Relaxed structures: Cmcm TiSi2(021) on F-43m AlSb(110)

6 cells of TiSi2(021) on 6 of AlSb(110), with [100] along [1-1-1]; the film is strained by +1.1% and −1.1% in the plane and −0.1% along its normal. The learned potential PET-MAD placed the film on the substrate, for up to three pairs of terminations. DFT then relaxed up to 6 Å on each side of the interface, with the rest of the substrate held and the rest of the film rigid, and the same atoms of each slab alone.

The interface (66 Al, 66 Sb, 96 Si and 48 Ti atoms), relaxed in r2SCAN+rVV10:
276
Lattice="8.7189 6.1652 0 -8.7189 12.3304 0 0 0 50.4" pbc="T T F"
Sb 2.175 1.735 7.595
Sb -2.184 7.9 7.595
Sb 2.175 7.9 7.595
Sb 6.535 7.9 7.595
Sb -2.184 14.065 7.595
Sb 2.175 14.065 7.595
Al -0.007 0.486 8.405
Al -4.366 6.652 8.405
Al -0.007 6.652 8.405
Al 4.353 6.652 8.405
Al -4.366 12.817 8.405
Al -0.007 12.817 8.405
Al 2.182 3.056 9.922
Al -2.177 9.221 9.922
Al 2.182 9.221 9.922
Al 6.542 9.221 9.922
Al -2.177 15.386 9.922
Al 2.182 15.386 9.922
Sb 0.002 4.606 10.061
Sb 4.361 4.606 10.061
Sb -4.357 10.772 10.061
Sb 0.002 10.772 10.061
Sb 4.361 10.772 10.061
Sb 0.002 16.937 10.061
Al -0.001 0.02 12.221
Sb 2.181 1.571 12.175
Al -4.36 6.186 12.221
Al -0.001 6.186 12.221
Al 4.359 6.186 12.221
Sb -2.178 7.736 12.175
Sb 2.181 7.736 12.175
Sb 6.541 7.736 12.175
Al -4.36 12.351 12.221
Al -0.001 12.351 12.221
Sb -2.178 13.901 12.175
Sb 2.181 13.901 12.175
Al -2.18 3.083 14.378
Al 2.18 3.083 14.378
Sb 0 4.624 14.378
Sb 4.359 4.624 14.378
Al -6.539 9.248 14.378
Al -2.18 9.248 14.378
Al 2.18 9.248 14.378
Sb -4.359 10.789 14.378
Sb 0 10.789 14.378
Sb 4.359 10.789 14.378
Al -2.18 15.413 14.378
Sb 0 16.954 14.378
Al 0 0 16.558
Sb 2.18 1.541 16.558
Al -4.359 6.165 16.558
Al 0 6.165 16.558
Al 4.359 6.165 16.558
Sb -2.18 7.707 16.558
Sb 2.18 7.707 16.558
Sb 6.539 7.706 16.558
Al -4.359 12.33 16.558
Al 0 12.33 16.558
Sb -2.18 13.872 16.558
Sb 2.18 13.872 16.558
Al -2.18 3.083 18.737
Al 2.18 3.083 18.737
Sb 0 4.624 18.737
Sb 4.359 4.624 18.737
Al -6.539 9.248 18.737
Al -2.18 9.248 18.737
Al 2.18 9.248 18.737
Sb -4.359 10.789 18.737
Sb 0 10.789 18.737
Sb 4.359 10.789 18.737
Al -2.18 15.413 18.737
Sb 0 16.954 18.737
Al 0 0 20.917
Sb 2.18 1.541 20.917
Al -4.359 6.165 20.917
Al 0 6.165 20.917
Al 4.359 6.165 20.917
Sb -2.18 7.707 20.917
Sb 2.18 7.707 20.917
Sb 6.539 7.706 20.917
Al -4.359 12.33 20.917
Al 0 12.33 20.917
Sb -2.18 13.872 20.917
Sb 2.18 13.872 20.917
Al -2.18 3.083 23.097
Al 2.18 3.083 23.097
Sb 0 4.624 23.097
Sb 4.359 4.624 23.097
Al -6.539 9.248 23.097
Al -2.18 9.248 23.097
Al 2.18 9.248 23.097
Sb -4.359 10.789 23.097
Sb 0 10.789 23.097
Sb 4.359 10.789 23.097
Al -2.18 15.413 23.097
Sb 0 16.954 23.097
Al 4.37 6.213 25.239
Sb -2.153 7.615 25.228
Sb 6.594 7.687 25.244
Al 0.017 12.369 25.225
Al -4.428 12.459 25.18
Sb 2.213 13.828 25.233
Sb -2.18 13.864 25.226
Sb 2.122 1.648 25.319
Al 0.042 6.107 25.312
Sb 2.176 7.696 25.265
Al -8.668 12.312 25.292
Al 4.367 12.275 25.338
Al -2.184 9.423 27.135
Sb -4.43 10.76 27.175
Al -2.211 15.524 27.277
Al -2.083 3.128 27.356
Sb 4.319 4.662 27.392
Al 2.191 9.305 27.37
Sb 0.018 10.849 27.378
Sb 0.059 16.886 27.444
Al 2.211 15.269 27.457
Al 2.173 3.111 27.58
Sb 4.424 10.737 27.578
Sb 0.013 4.776 27.65
Sb 6.928 7.555 29.406
Sb -6.168 13.503 29.462
Sb 2.494 13.457 29.527
Sb -1.914 14.076 29.461
Sb -2.448 8.522 29.604
Al 4.878 5.775 29.709
Al -0.524 6.59 29.704
Al -4.377 11.329 29.731
Al 0.021 12.017 29.794
Sb 1.691 8.476 29.891
Al -7.858 11.444 29.899
Al 4.4 11.194 30.269
Si -5.922 9.962 31.019
Si 3.148 6.779 31.113
Si 5.805 9.152 31.11
Si -2.573 12.123 31.117
Si 0.163 14.253 31.116
Si 0.194 4.772 31.217
Si 4.989 4.182 31.527
Si -3.81 7.249 31.527
Si -0.85 9.433 31.516
Si 2.028 11.417 31.531
Si 1.971 2.291 31.668
Si 7.902 6.252 31.664
Ti 0.658 7.283 32.227
Ti 3.471 9.349 32.224
Ti -5.161 12.462 32.249
Ti -2.318 5.23 32.254
Ti -2.301 14.459 32.295
Ti 0.591 16.532 32.325
Ti -3.368 9.794 32.388
Ti -0.513 2.611 32.498
Ti 2.441 4.688 32.531
Ti 5.394 6.76 32.5
Ti -0.417 11.844 32.46
Ti 2.479 13.946 32.452
Si -1.86 7.725 33.006
Si -4.763 14.912 33.022
Si -1.899 16.933 33.049
Si 1.054 9.751 33.101
Si 3.915 11.819 33.125
Si -7.644 12.866 33.081
Si -5.861 10.339 33.419
Si -0.099 5.209 33.501
Si 2.852 7.223 33.455
Si 5.72 9.28 33.47
Si -2.982 12.346 33.471
Si -0.085 14.403 33.486
Si 1.183 3.382 34.313
Si 4.135 5.414 34.294
Si 7.013 7.479 34.318
Si -4.6 8.527 34.281
Si -1.722 10.546 34.285
Si 1.221 12.619 34.302
Si -2.843 6.018 34.671
Si 0.064 8.053 34.671
Si 2.97 10.114 34.689
Si -5.714 13.192 34.683
Si -2.833 15.248 34.697
Si 0.068 17.31 34.713
Ti -1.367 3.905 35.322
Ti 1.558 5.965 35.324
Ti 4.457 8.015 35.327
Ti -4.255 11.084 35.34
Ti -1.348 13.137 35.331
Ti 1.56 15.211 35.316
Ti 0.52 1.267 35.6
Ti 3.417 3.321 35.601
Ti 6.33 5.373 35.615
Ti -2.39 8.451 35.592
Ti 0.51 10.511 35.6
Ti 3.418 12.581 35.614
Si -0.912 6.36 36.239
Si 1.994 8.412 36.241
Si 4.902 10.477 36.246
Si -6.714 11.495 36.237
Si -3.811 13.549 36.239
Si -0.907 15.6 36.238
Si 0.869 3.842 36.627
Si 3.775 5.897 36.627
Si 6.681 7.953 36.627
Si -4.944 8.98 36.627
Si -2.038 11.035 36.627
Si 0.869 13.09 36.627
Si 2.15 2.034 37.462
Si 5.056 4.089 37.462
Si 7.963 6.144 37.462
Si -3.662 7.171 37.462
Si -0.756 9.227 37.462
Si 2.15 11.282 37.462
Si -1.878 4.649 37.826
Si 1.028 6.704 37.826
Si 3.935 8.759 37.826
Si -4.784 11.842 37.826
Si -1.878 13.897 37.826
Si 1.028 15.952 37.826
Ti -0.417 2.578 38.445
Ti 2.489 4.633 38.445
Ti 5.396 6.688 38.445
Ti -3.323 9.771 38.445
Ti -0.417 11.826 38.445
Ti 2.489 13.881 38.445
Ti -1.443 7.112 38.717
Ti 1.464 9.167 38.717
Ti 4.37 11.222 38.717
Ti -7.255 12.25 38.717
Ti -4.349 14.305 38.717
Ti -1.443 16.36 38.717
Si 0.03 5.037 39.38
Si 2.936 7.093 39.38
Si 5.842 9.148 39.38
Si -5.783 10.175 39.38
Si -2.876 12.23 39.38
Si 0.03 14.285 39.38
Si 1.768 2.57 39.786
Si 4.675 4.625 39.786
Si 7.581 6.68 39.786
Si -4.044 7.707 39.786
Si -1.138 9.763 39.786
Si 1.768 11.818 39.786
Si -2.751 5.881 40.57
Si 0.155 7.936 40.57
Si 3.061 9.991 40.57
Si -5.657 13.074 40.57
Si -2.751 15.129 40.57
Si 0.155 17.184 40.57
Si -0.926 3.307 41.006
Si 1.981 5.362 41.006
Si 4.887 7.417 41.006
Si -3.832 10.499 41.006
Si -0.926 12.555 41.006
Si 1.981 14.61 41.006
Ti 0.555 1.203 41.596
Ti 3.461 3.258 41.596
Ti 6.368 5.313 41.596
Ti -2.351 8.396 41.596
Ti 0.555 10.451 41.596
Ti 3.461 12.506 41.596
Ti -0.511 5.8 41.84
Ti 2.395 7.855 41.84
Ti 5.301 9.91 41.84
Ti -6.324 10.938 41.84
Ti -3.417 12.993 41.84
Ti -0.511 15.048 41.84
Si 0.947 3.742 42.507
Si 3.853 5.797 42.507
Si 6.759 7.852 42.507
Si -4.866 8.88 42.507
Si -1.959 10.935 42.507
Si 0.947 12.99 42.507
Si -2.882 6.07 42.881
Si 0.024 8.125 42.881
Si 2.93 10.18 42.881
Si -5.788 13.263 42.881
Si -2.882 15.318 42.881
Si 0.024 17.373 42.881

The strained slab of Cmcm TiSi2(021) alone (96 Si and 48 Ti atoms), relaxed in r2SCAN+rVV10:
144
Lattice="8.7189 6.1652 0 -8.7189 12.3304 0 0 0 25.6" pbc="T T F"
Si 0.085 4.977 6.959
Si 2.992 7.032 6.959
Si 5.898 9.087 6.959
Si -5.727 10.115 6.959
Si -2.821 12.17 6.959
Si 0.085 14.225 6.959
Si 2.04 2.214 7.246
Si 4.946 4.269 7.246
Si 7.852 6.324 7.246
Si -3.773 7.351 7.246
Si -0.867 9.406 7.246
Si 2.04 11.462 7.246
Ti -2.307 5.278 7.964
Ti 0.599 7.333 7.964
Ti 3.505 9.389 7.964
Ti -5.214 12.471 7.964
Ti -2.307 14.526 7.964
Ti 0.599 16.581 7.964
Ti -0.483 2.699 8.259
Ti 2.423 4.754 8.259
Ti 5.329 6.809 8.259
Ti -3.389 9.892 8.259
Ti -0.483 11.947 8.259
Ti 2.423 14.002 8.259
Si -1.901 7.787 8.746
Si 1.005 9.842 8.746
Si 3.912 11.897 8.746
Si -7.714 12.925 8.746
Si -4.807 14.98 8.746
Si -1.901 17.035 8.746
Si -0.066 5.192 9.254
Si 2.84 7.247 9.254
Si 5.746 9.302 9.254
Si -5.879 10.329 9.254
Si -2.973 12.384 9.254
Si -0.066 14.439 9.254
Si 1.222 3.369 10.043
Si 4.129 5.424 10.043
Si 7.035 7.479 10.043
Si -4.59 8.507 10.043
Si -1.684 10.562 10.043
Si 1.223 12.617 10.043
Si -2.857 6.056 10.42
Si 0.049 8.111 10.42
Si 2.956 10.166 10.42
Si -5.763 13.249 10.42
Si -2.857 15.304 10.42
Si 0.049 17.359 10.42
Ti -1.372 3.955 11.093
Ti 1.534 6.01 11.093
Ti 4.44 8.065 11.093
Ti -4.278 11.148 11.093
Ti -1.372 13.203 11.093
Ti 1.534 15.258 11.093
Ti 0.498 1.311 11.382
Ti 3.404 3.366 11.382
Ti 6.311 5.421 11.382
Ti -2.408 8.504 11.382
Ti 0.498 10.559 11.382
Ti 3.404 12.614 11.382
Si -0.932 6.417 11.989
Si 1.974 8.472 11.989
Si 4.88 10.527 11.989
Si -6.745 11.555 11.989
Si -3.838 13.61 11.989
Si -0.932 15.665 11.989
Si 0.852 3.89 12.387
Si 3.759 5.945 12.387
Si 6.665 8 12.387
Si -4.96 9.028 12.387
Si -2.054 11.083 12.387
Si 0.853 13.138 12.387
Si 2.134 2.082 13.221
Si 5.04 4.136 13.221
Si 7.947 6.192 13.221
Si -3.679 7.219 13.221
Si -0.772 9.274 13.221
Si 2.134 11.329 13.221
Si -1.894 4.697 13.586
Si 1.012 6.752 13.586
Si 3.919 8.807 13.586
Si -4.8 11.89 13.586
Si -1.894 13.945 13.586
Si 1.012 16 13.586
Ti -0.433 2.625 14.204
Ti 2.473 4.681 14.204
Ti 5.38 6.736 14.204
Ti -3.339 9.818 14.204
Ti -0.433 11.873 14.204
Ti 2.473 13.928 14.204
Ti -1.459 7.16 14.476
Ti 1.448 9.215 14.476
Ti 4.354 11.27 14.476
Ti -7.271 12.298 14.476
Ti -4.365 14.353 14.476
Ti -1.459 16.408 14.476
Si 0.014 5.085 15.139
Si 2.92 7.14 15.139
Si 5.826 9.195 15.139
Si -5.799 10.223 15.139
Si -2.892 12.278 15.139
Si 0.014 14.333 15.139
Si 1.752 2.617 15.546
Si 4.659 4.673 15.546
Si 7.565 6.728 15.546
Si -4.06 7.755 15.546
Si -1.154 9.81 15.546
Si 1.752 11.865 15.546
Si -2.767 5.929 16.33
Si 0.139 7.984 16.33
Si 3.045 10.039 16.33
Si -5.673 13.121 16.33
Si -2.767 15.177 16.33
Si 0.139 17.232 16.33
Si -0.942 3.354 16.766
Si 1.964 5.409 16.766
Si 4.871 7.465 16.766
Si -3.848 10.547 16.766
Si -0.942 12.602 16.766
Si 1.965 14.657 16.766
Ti 0.539 1.25 17.355
Ti 3.445 3.306 17.355
Ti 6.351 5.361 17.355
Ti -2.367 8.443 17.355
Ti 0.539 10.498 17.355
Ti 3.445 12.553 17.355
Ti -0.527 5.848 17.599
Ti 2.379 7.903 17.599
Ti 5.285 9.958 17.599
Ti -6.34 10.985 17.599
Ti -3.434 13.04 17.599
Ti -0.527 15.095 17.599
Si 0.931 3.79 18.266
Si 3.837 5.845 18.266
Si 6.743 7.9 18.266
Si -4.882 8.927 18.266
Si -1.976 10.982 18.266
Si 0.931 13.037 18.266
Si -2.898 6.118 18.641
Si 0.008 8.173 18.641
Si 2.914 10.228 18.641
Si -5.805 13.31 18.641
Si -2.898 15.366 18.641
Si 0.008 17.421 18.641
